Relaxed structures from a DFT study of a free-standing (011) film of 8 cation layers cut from monoclinic (P21/c) ZrO2; with 1 H2O taken up on each face per 38 Å² cell

They can include metastable forms, forms that only their symmetry keeps from distorting, and reference structures, such as a clean host or a free molecule. Many lattices were held, and may come from another functional. Learned potentials proposed many of the starting structures, and made any amorphous part.

A film (4 H, 34 O and 16 Zr atoms), relaxed in r2SCAN+rVV10:
54
Lattice="5.1297 0 0 0.84 7.3948 0 0 0 32.5" pbc="T T F"
H 2.375 4.596 7.011
O 2.645 4.552 7.925
H 4.181 6.757 8.718
O 3.389 0.095 9.342
O 0.754 2.872 9.754
Zr 2.195 4.432 9.828
O 1.578 6.523 9.913
Zr 1.724 1.057 10.175
O 3.092 2.603 10.51
O 3.967 5.012 10.69
Zr 5.155 6.57 11.28
O 0.189 1.116 11.631
Zr 4.716 3.169 11.575
O 1.128 4.681 11.736
O 2.601 0.274 11.88
O 3.507 3.719 13.18
O 5.775 6.596 13.358
Zr 1.368 0.707 13.495
O 0.726 2.754 13.532
Zr 1.795 4.703 13.776
O 2.989 6.281 14.312
O 3.086 1.271 14.484
Zr 4.274 2.845 15.005
O 5.356 4.795 15.273
Zr 4.697 6.837 15.331
O 0.294 0.933 15.433
O 2.568 3.845 15.596
O 3.494 7.362 16.904
O 4.927 2.878 17.067
Zr 1.366 4.367 17.17
O 5.837 6.41 17.227
Zr 0.948 0.967 17.495
O 2.136 2.54 18.018
O 3.073 4.924 18.188
Zr 4.268 6.502 18.724
O 4.496 1.059 18.969
Zr 3.854 3.106 19.006
O 5.417 4.611 19.142
O 1.714 0.09 19.32
O 2.622 3.541 20.62
O 4.934 6.527 20.763
Zr 0.506 0.645 20.924
O 5.033 2.698 20.869
Zr 0.908 4.638 21.22
O 2.093 6.197 21.814
O 2.132 1.211 21.986
Zr 3.499 2.758 22.325
O 4.483 4.685 22.587
O 4.469 0.943 22.745
Zr 3.868 6.778 22.671
O 1.831 3.716 23.157
H 1.875 4.447 23.784
O 3.422 6.662 24.576
H 3.698 6.641 25.489

A film (4 H, 34 O and 16 Zr atoms), relaxed in r2SCAN+rVV10:
54
Lattice="5.1297 0 0 0.84 7.3948 0 0 0 32.5" pbc="T T F"
H 2.367 4.567 7.006
O 2.622 4.546 7.925
H 4.146 6.739 8.715
O 3.359 0.079 9.336
O 0.726 2.862 9.753
Zr 2.166 4.419 9.825
O 1.551 6.51 9.915
Zr 1.698 1.047 10.172
O 3.069 2.591 10.498
O 3.934 5.001 10.698
Zr 5.126 6.557 11.278
O 0.162 1.102 11.628
Zr 4.686 3.155 11.577
O 1.097 4.665 11.736
O 2.577 0.271 11.878
O 3.47 3.691 13.179
O 5.744 6.582 13.356
Zr 1.337 0.689 13.49
O 0.693 2.736 13.534
Zr 1.763 4.687 13.776
O 2.964 6.263 14.295
O 3.047 1.254 14.496
Zr 4.241 2.825 15.005
O 5.324 4.776 15.27
Zr 4.662 6.818 15.331
O 0.26 0.91 15.432
O 2.542 3.839 15.598
O 3.452 7.324 16.902
O 4.894 2.858 17.068
Zr 1.332 4.346 17.169
O 5.799 6.387 17.23
Zr 0.913 0.944 17.494
O 2.107 2.515 18.005
O 3.03 4.901 18.205
Zr 4.231 6.477 18.725
O 4.461 1.033 18.966
Zr 3.817 3.079 19.01
O 5.379 4.583 19.144
O 1.684 0.077 19.321
O 2.577 3.498 20.622
O 4.897 6.5 20.764
Zr 0.469 0.615 20.923
O 4.992 2.667 20.872
Zr 0.869 4.608 21.221
O 2.061 6.164 21.802
O 2.085 1.18 22.004
Zr 3.457 2.724 22.328
O 4.444 4.655 22.585
O 4.428 0.909 22.747
Zr 3.829 6.747 22.675
O 1.797 3.693 23.164
H 1.852 4.43 23.783
O 3.37 6.62 24.574
H 3.618 6.586 25.494
